Relaxed structures: P63/mmc WS2(0001) on R-3m Sb2Te3(0001)

7 cells of WS2(0001) on 4 of Sb2Te3(0001), with [1-540] along [1-210]; the film is strained by +2.2% and +2.2% in the plane and −0.6% along its normal. The learned potential PET-MAD placed the film on the substrate, for up to three pairs of terminations. DFT then relaxed up to 6 Å on each side of the interface, with the rest of the substrate held and the rest of the film rigid, and the same atoms of each slab alone.

The interface (56 S, 24 Sb, 36 Te and 28 W atoms), relaxed in r2SCAN+rVV10:
144
Lattice="8.5641 0 0 -4.2821 7.4168 0 0 0 67.2" pbc="T T F"
Te 0.005 0 7.103
Te 4.287 0 7.103
Te -2.136 3.709 7.103
Te 2.146 3.709 7.103
Sb 2.145 1.239 8.794
Sb 6.427 1.239 8.794
Sb 0.004 4.948 8.794
Sb 4.286 4.948 8.794
Te 0.002 2.474 10.766
Te 4.284 2.474 10.766
Te -2.139 6.183 10.766
Te 2.143 6.183 10.766
Sb 0 0 12.733
Sb 4.282 0 12.733
Sb -2.141 3.708 12.733
Sb 2.141 3.708 12.733
Te 2.141 1.236 14.435
Te 6.423 1.236 14.435
Te 0 4.944 14.435
Te 4.282 4.944 14.435
Te 0 2.472 17.464
Te 4.282 2.472 17.464
Te -2.141 6.181 17.464
Te 2.141 6.181 17.464
Sb 0 0 19.165
Sb 4.282 0 19.165
Sb -2.141 3.708 19.165
Sb 2.141 3.708 19.165
Te 2.141 1.236 21.139
Te 6.423 1.236 21.139
Te 0 4.944 21.139
Te 4.282 4.944 21.139
Sb 0 2.472 23.112
Sb 4.282 2.472 23.112
Sb -2.141 6.181 23.112
Sb 2.141 6.181 23.112
Te 0 0 24.814
Te 4.282 0 24.814
Te -2.141 3.708 24.814
Te 2.141 3.708 24.814
Te 2.141 1.236 27.842
Te 6.423 1.236 27.842
Te 0 4.944 27.842
Te 4.282 4.944 27.842
Sb 0 2.472 29.544
Sb 4.282 2.472 29.544
Sb -2.141 6.181 29.544
Sb 2.141 6.181 29.544
Te 4.281 0.014 31.512
Te 8.558 0.002 31.52
Te 2.136 3.703 31.512
Te 6.408 3.712 31.514
Sb 2.15 1.234 33.49
Sb 6.425 1.235 33.497
Sb 0.004 4.943 33.466
Sb 4.286 4.937 33.49
Te 0.004 2.507 35.171
Te 4.276 2.476 35.193
Te -2.15 6.161 35.17
Te 2.104 6.189 35.179
S 5.078 0.638 38.581
S -0.433 1.689 38.602
S 2.621 2.758 38.584
S 5.69 3.823 38.581
S 0.18 4.879 38.578
S 3.252 5.937 38.596
S -2.268 7.009 38.604
W 6.908 0.283 40.135
W 1.402 1.35 40.14
W 4.463 2.407 40.121
W -1.043 3.465 40.126
W 2.017 4.526 40.125
W 5.079 5.585 40.135
W -0.43 6.646 40.127
S 5.072 0.642 41.667
S -0.435 1.701 41.675
S 2.633 2.764 41.668
S 5.689 3.814 41.666
S 0.182 4.878 41.664
S 3.241 5.934 41.673
S -2.261 6.999 41.676
S 6.91 0.286 44.775
S 1.405 1.346 44.775
S 4.463 2.405 44.775
S -1.042 3.465 44.775
S 2.016 4.524 44.775
S 5.075 5.584 44.775
S -0.43 6.644 44.775
W 5.075 0.64 46.319
W -0.431 1.699 46.319
W 2.628 2.759 46.319
W 5.687 3.818 46.319
W 0.181 4.878 46.319
W 3.24 5.938 46.319
W -2.266 6.997 46.319
S 6.91 0.286 47.863
S 1.404 1.346 47.863
S 4.463 2.405 47.863
S -1.042 3.465 47.863
S 2.016 4.524 47.863
S 5.075 5.584 47.863
S -0.431 6.643 47.863
S 5.064 0.65 50.943
S -0.441 1.71 50.943
S 2.617 2.769 50.943
S 5.676 3.829 50.943
S 0.171 4.888 50.943
S 3.229 5.948 50.943
S -2.276 7.007 50.943
W 6.9 0.296 52.486
W 1.395 1.356 52.486
W 4.453 2.416 52.486
W -1.052 3.475 52.486
W 2.006 4.535 52.486
W 5.065 5.594 52.486
W -0.441 6.654 52.486
S 5.064 0.649 54.03
S -0.441 1.709 54.03
S 2.617 2.768 54.03
S 5.676 3.828 54.03
S 0.17 4.887 54.03
S 3.229 5.947 54.03
S -2.276 7.006 54.03
S 6.903 0.296 57.084
S 1.398 1.356 57.084
S 4.457 2.415 57.084
S -1.049 3.475 57.084
S 2.01 4.535 57.084
S 5.068 5.594 57.084
S -0.437 6.654 57.084
W 5.067 0.648 58.627
W -0.438 1.708 58.627
W 2.62 2.767 58.627
W 5.679 3.827 58.627
W 0.173 4.886 58.627
W 3.232 5.946 58.627
W -2.273 7.005 58.627
S 6.904 0.295 60.171
S 1.399 1.354 60.171
S 4.457 2.414 60.171
S -1.048 3.473 60.171
S 2.01 4.533 60.171
S 5.069 5.592 60.171
S -0.437 6.652 60.171

The strained slab of P63/mmc WS2(0001) alone (56 S and 28 W atoms), relaxed in r2SCAN+rVV10:
84
Lattice="8.5641 0 0 -4.2821 7.4168 0 0 0 34.56" pbc="T T F"
S 5.077 0.637 6.501
S -0.429 1.697 6.501
S 2.63 2.756 6.501
S 5.689 3.816 6.501
S 0.183 4.875 6.501
S 3.242 5.935 6.501
S -2.264 6.995 6.501
W 6.911 0.284 8.041
W 1.406 1.344 8.041
W 4.464 2.403 8.041
W -1.041 3.463 8.041
W 2.017 4.522 8.041
W 5.076 5.582 8.041
W -0.429 6.642 8.041
S 5.077 0.637 9.581
S -0.429 1.697 9.581
S 2.63 2.756 9.581
S 5.689 3.816 9.581
S 0.183 4.875 9.581
S 3.242 5.935 9.581
S -2.264 6.995 9.581
S 6.912 0.28 12.651
S 1.407 1.339 12.651
S 4.465 2.399 12.651
S -1.04 3.458 12.651
S 2.018 4.518 12.651
S 5.077 5.577 12.651
S -0.429 6.637 12.651
W 5.077 0.633 14.194
W -0.429 1.693 14.194
W 2.63 2.752 14.194
W 5.689 3.812 14.194
W 0.183 4.871 14.194
W 3.242 5.931 14.194
W -2.264 6.99 14.194
S 6.912 0.28 15.738
S 1.406 1.339 15.738
S 4.465 2.399 15.738
S -1.041 3.458 15.738
S 2.018 4.518 15.738
S 5.077 5.577 15.738
S -0.429 6.637 15.738
S 5.066 0.643 18.818
S -0.439 1.703 18.818
S 2.619 2.763 18.818
S 5.678 3.822 18.818
S 0.172 4.882 18.818
S 3.231 5.941 18.818
S -2.274 7.001 18.818
W 6.902 0.29 20.361
W 1.396 1.349 20.361
W 4.455 2.409 20.361
W -1.05 3.469 20.361
W 2.008 4.528 20.361
W 5.067 5.588 20.361
W -0.439 6.647 20.361
S 5.066 0.642 21.905
S -0.439 1.702 21.905
S 2.619 2.761 21.905
S 5.678 3.821 21.905
S 0.172 4.881 21.905
S 3.231 5.94 21.905
S -2.275 7 21.905
S 6.905 0.29 24.959
S 1.4 1.349 24.959
S 4.459 2.409 24.959
S -1.047 3.468 24.959
S 2.012 4.528 24.959
S 5.07 5.587 24.959
S -0.435 6.647 24.959
W 5.069 0.642 26.502
W -0.436 1.701 26.502
W 2.622 2.761 26.502
W 5.681 3.82 26.502
W 0.175 4.88 26.502
W 3.234 5.939 26.502
W -2.272 6.999 26.502
S 6.906 0.288 28.046
S 1.4 1.348 28.046
S 4.459 2.407 28.046
S -1.046 3.467 28.046
S 2.012 4.526 28.046
S 5.071 5.586 28.046
S -0.435 6.645 28.046
